Relaxed surfaces of CNb2Au2 (P-3m1)

Miller indices refer to the conventional cell with roughly a = 3.1 Å, c = 9.2 Å. A slab's termination, or an adsorbate's site, needn't be the most stable one. Unless it was free, the lattice is the bulk crystal's, which may come from another functional.

A (0001) slab (2 Au, 1 C and 2 Nb atoms), relaxed in RPBE:
5
Lattice="3.1868 0 0 -1.5934 2.7598 0 0 0 21.6328" pbc="T T F"
Au 0 1.84 7.418
Nb 1.593 0.92 9.638
C 0 0 10.816
Nb 0 1.84 11.995
Au 1.593 0.92 14.215

A (0001) slab with CO added as an adsorbate (6 Au, 4 C, 6 Nb and 1 O atoms), relaxed in RPBE with the first 9 atoms held:
17
Lattice="0 5.5197 0 -4.7802 2.7598 0 0 0 21.6328" pbc="T T F"
Au -3.187 1.84 6.168
Au 0 1.84 6.168
Au -1.593 4.6 6.168
Nb -1.593 0.92 8.388
Nb -3.187 3.68 8.388
Nb 0 3.68 8.388
C 0 0 9.566
C -1.593 2.76 9.566
C -3.187 5.52 9.566
Nb 0 1.846 10.746
Nb -1.588 4.597 10.746
Nb -3.192 7.357 10.746
Au -1.593 0.92 12.921
Au -3.187 3.681 12.921
Au -0.001 3.682 13.089
C -0.003 3.674 15.135
O -0.003 3.667 16.286

A (0001) slab with CO added as an adsorbate (6 Au, 4 C, 6 Nb and 1 O atoms), relaxed in RPBE with the first 9 atoms held:
17
Lattice="0 5.5197 0 -4.7802 2.7598 0 0 0 21.6328" pbc="T T F"
Au -3.187 1.84 6.168
Au 0 1.84 6.168
Au -1.593 4.6 6.168
Nb -1.593 0.92 8.388
Nb -3.187 3.68 8.388
Nb 0 3.68 8.388
C 0 0 9.566
C -1.593 2.76 9.566
C -3.187 5.52 9.566
Nb -3.185 1.839 10.721
Nb -4.773 4.617 10.763
Nb -1.605 4.585 10.763
Au -1.587 0.916 12.916
Au -3.189 3.628 13.011
Au -4.736 6.467 13.011
C -3.966 2.29 14.795
O -3.952 2.282 15.954
